Relaxed structures: Ba2TaAs3

Films of Ba2TaAs3 with (100) faces were cut to different thicknesses. Each has the bulk's composition, and bare surfaces. Indices refer to the conventional cell of the ordered crystal (Cmcm). The in-plane lattice was held at the bulk's, and all atoms relaxed.

The (100) surface of Ba2TaAs3 (Cmcm), 6.4 Å film, relaxed in r2SCAN:
12
Lattice="5.7851 0 0 0 9.1783 0 0 0 17.0486" pbc="T T F"
As 0 0 6.503
As 2.893 0 6.503
Ba 1.446 2.841 6.681
Ba 4.339 6.338 6.681
Ta 4.339 0.779 8.524
As 4.339 3.29 8.524
As 1.446 5.888 8.524
Ta 1.446 8.399 8.524
Ba 1.446 2.841 10.368
Ba 4.339 6.338 10.368
As 0 0 10.545
As 2.893 0 10.545

The (100) surface of Ba2TaAs3 (Cmcm), 6.4 Å film, relaxed in PBEsol:
12
Lattice="5.6841 0 0 0 9.0432 0 0 0 17.0486" pbc="T T F"
As 0 0 6.487
As 2.842 0 6.487
Ba 1.421 2.799 6.72
Ba 4.263 6.245 6.72
Ta 4.263 0.766 8.524
As 4.263 3.275 8.524
As 1.421 5.768 8.524
Ta 1.421 8.277 8.524
Ba 1.421 2.799 10.328
Ba 4.263 6.245 10.328
As 0 0 10.562
As 2.842 0 10.562

The (100) surface of Ba2TaAs3 (Cmcm), 12.8 Å film, relaxed in r2SCAN:
24
Lattice="5.7851 0 0 0 9.1783 0 0 0 23.4622" pbc="T T F"
As 0 0 6.47
As 2.893 0 6.47
Ba 1.446 2.841 6.676
Ba 4.339 6.337 6.676
As 4.339 3.263 8.378
As 1.446 5.915 8.378
Ta 4.339 0.776 8.485
Ta 1.446 8.402 8.485
Ba 1.446 3.056 10.392
Ba 4.339 6.122 10.392
As 0 0 10.501
As 2.893 0 10.501
As 0 4.589 12.961
As 2.893 4.589 12.961
Ba 4.339 1.533 13.07
Ba 1.446 7.646 13.07
Ta 1.446 3.813 14.978
Ta 4.339 5.365 14.978
As 1.446 1.326 15.085
As 4.339 7.853 15.085
Ba 4.339 1.748 16.786
Ba 1.446 7.43 16.786
As 0 4.589 16.992
As 2.893 4.589 16.992

The (100) surface of Ba2TaAs3 (Cmcm), 12.8 Å film, relaxed in PBEsol:
24
Lattice="5.6841 0 0 0 9.0432 0 0 0 23.4622" pbc="T T F"
As 0 0 6.491
As 2.842 0 6.491
Ba 1.421 2.807 6.739
Ba 4.263 6.236 6.739
As 4.263 3.249 8.412
As 1.421 5.794 8.412
Ta 4.263 0.766 8.518
Ta 1.421 8.277 8.518
Ba 1.421 3 10.394
Ba 4.263 6.044 10.394
As 0 0 10.54
As 2.842 0 10.54
As 0 4.522 12.922
As 2.842 4.522 12.922
Ba 4.263 1.522 13.068
Ba 1.421 7.521 13.068
Ta 1.421 3.755 14.945
Ta 4.263 5.288 14.945
As 1.421 1.272 15.05
As 4.263 7.771 15.05
Ba 4.263 1.714 16.723
Ba 1.421 7.329 16.723
As 0 4.522 16.971
As 2.842 4.522 16.971

The (100) surface of Ba2TaAs3 (Cmcm), 19.2 Å film, relaxed in r2SCAN:
36
Lattice="5.7851 0 0 0 9.1783 0 0 0 29.8758" pbc="T T F"
As 0 0 6.435
As 2.893 0 6.435
Ba 1.446 2.843 6.64
Ba 4.339 6.335 6.64
As 4.339 3.266 8.346
As 1.446 5.912 8.346
Ta 4.339 0.778 8.448
Ta 1.446 8.4 8.448
Ba 1.446 3.045 10.368
Ba 4.339 6.133 10.368
As 0 0 10.461
As 2.893 0 10.461
As 0 4.589 12.926
As 2.893 4.589 12.926
Ba 4.339 1.542 13.053
Ba 1.446 7.636 13.053
As 1.446 1.358 14.938
Ta 1.446 3.818 14.938
Ta 4.339 5.36 14.938
As 4.339 7.82 14.938
Ba 4.339 1.542 16.823
Ba 1.446 7.636 16.823
As 0 4.589 16.95
As 2.893 4.589 16.95
As 0 0 19.414
As 2.893 0 19.414
Ba 1.446 3.045 19.508
Ba 4.339 6.133 19.508
Ta 4.339 0.778 21.428
Ta 1.446 8.4 21.428
As 4.339 3.266 21.53
As 1.446 5.912 21.53
Ba 1.446 2.843 23.235
Ba 4.339 6.335 23.235
As 0 0 23.441
As 2.893 0 23.441

The (100) surface of Ba2TaAs3 (Cmcm), 19.2 Å film, relaxed in PBEsol:
36
Lattice="5.6841 0 0 0 9.0432 0 0 0 29.8758" pbc="T T F"
As 0 0 6.491
As 2.842 0 6.491
Ba 1.421 2.808 6.737
Ba 4.263 6.235 6.737
As 4.263 3.252 8.415
As 1.421 5.791 8.415
Ta 4.263 0.768 8.516
Ta 1.421 8.275 8.516
Ba 1.421 2.989 10.402
Ba 4.263 6.054 10.402
As 0 0 10.537
As 2.842 0 10.537
As 0 4.522 12.919
As 2.842 4.522 12.919
Ba 4.263 1.529 13.083
Ba 1.421 7.514 13.083
As 1.421 1.306 14.938
Ta 1.421 3.762 14.938
Ta 4.263 5.281 14.938
As 4.263 7.737 14.938
Ba 4.263 1.529 16.792
Ba 1.421 7.514 16.792
As 0 4.522 16.956
As 2.842 4.522 16.956
As 0 0 19.339
As 2.842 0 19.339
Ba 1.421 2.989 19.474
Ba 4.263 6.054 19.474
Ta 4.263 0.768 21.359
Ta 1.421 8.275 21.359
As 4.263 3.252 21.46
As 1.421 5.791 21.46
Ba 1.421 2.808 23.138
Ba 4.263 6.235 23.138
As 0 0 23.384
As 2.842 0 23.384
